Relaxed structures: Cu2TeBr6

In Cu2TeBr6, every Cu atom was replaced by Li, Ag or Au. Each began in the structure of Cu2TeBr6, and the atoms and the lattice relaxed within its symmetry.

Cu2TeBr6 (R-3), relaxed in rev-vdW-DF2 (VASP):
{"group": "R-3", "cell": {"a": 6.798, "c": 19.022}, "sites": [["Br", "18f", 0.0084, 0.6842, 0.5823], ["Cu", "6c", 0, 0, 0.2569], ["Te", "3a", 0, 0, 0]]}

Cu2TeBr6 (R-3), relaxed in HSE06+D3(BJ) (VASP):
{"group": "R-3", "cell": {"a": 6.7, "c": 18.657}, "sites": [["Br", "18f", 0.0055, 0.3547, 0.249], ["Cu", "6c", 0, 0, 0.2599], ["Te", "3a", 0, 0, 0]]}

Cu2TeBr6 (R-3), relaxed in vdW-DF-cx (SIESTA):
{"group": "R-3", "cell": {"a": 6.747, "c": 18.097}, "sites": [["Br", "18f", 0.0049, 0.3154, 0.5807], ["Cu", "6c", 0, 0, 0.2664], ["Te", "3a", 0, 0, 0]]}

Li2TeBr6 (R-3), relaxed in rev-vdW-DF2 (VASP):
{"group": "R-3", "cell": {"a": 6.756, "c": 18.735}, "sites": [["Br", "18f", 0.0002, 0.6689, 0.4164], ["Li", "6c", 0, 0, 0.3327], ["Te", "3a", 0, 0, 0]]}

Li2TeBr6 (R-3), relaxed in HSE06+D3(BJ) (VASP):
{"group": "R-3", "cell": {"a": 6.631, "c": 18.467}, "sites": [["Br", "18f", 0.0001, 0.6683, 0.5838], ["Li", "6c", 0, 0, 0.3329], ["Te", "3a", 0, 0, 0]]}

Li2TeBr6 (R-3), relaxed in vdW-DF-cx (SIESTA):
{"group": "R-3", "cell": {"a": 6.692, "c": 18.472}, "sites": [["Br", "18f", 0.0024, 0.664, 0.0849], ["Li", "6c", 0, 0, 0.3325], ["Te", "3a", 0, 0, 0]]}

Ag2TeBr6 (R-3), relaxed in rev-vdW-DF2 (VASP):
{"group": "R-3", "cell": {"a": 7.042, "c": 18.318}, "sites": [["Ag", "6c", 0, 0, 0.3173], ["Br", "18f", 0.0039, 0.3564, 0.7531], ["Te", "3a", 0, 0, 0]]}

Ag2TeBr6 (R-3), relaxed in HSE06+D3(BJ) (VASP):
{"group": "R-3", "cell": {"a": 6.957, "c": 18.09}, "sites": [["Ag", "6c", 0, 0, 0.3123], ["Br", "18f", 0.0059, 0.3635, 0.7532], ["Te", "3a", 0, 0, 0]]}

Ag2TeBr6 (R-3), relaxed in vdW-DF-cx (SIESTA):
{"group": "R-3", "cell": {"a": 6.939, "c": 17.862}, "sites": [["Ag", "6c", 0, 0, 0.3201], ["Br", "18f", 0.0005, 0.6486, 0.2444], ["Te", "3a", 0, 0, 0]]}

Au2TeBr6 (R-3), relaxed in r2SCAN+D3(BJ) (GPAW):
{"group": "R-3", "cell": {"a": 6.976, "c": 18.763}, "sites": [["Au", "6c", 0, 0, 0.2532], ["Br", "18f", 0.0047, 0.6332, 0.249], ["Te", "3a", 0, 0, 0]]}

Au2TeBr6 (R-3), relaxed in HSE06+D3(BJ) (VASP):
{"group": "R-3", "cell": {"a": 6.871, "c": 18.6}, "sites": [["Au", "6c", 0, 0, 0.2532], ["Br", "18f", 0.0058, 0.6316, 0.2488], ["Te", "3a", 0, 0, 0]]}

Au2TeBr6 (R-3), relaxed in vdW-DF-cx (SIESTA):
{"group": "R-3", "cell": {"a": 6.937, "c": 17.921}, "sites": [["Au", "6c", 0, 0, 0.2556], ["Br", "18f", 0.0172, 0.6367, 0.2468], ["Te", "3a", 0, 0, 0]]}
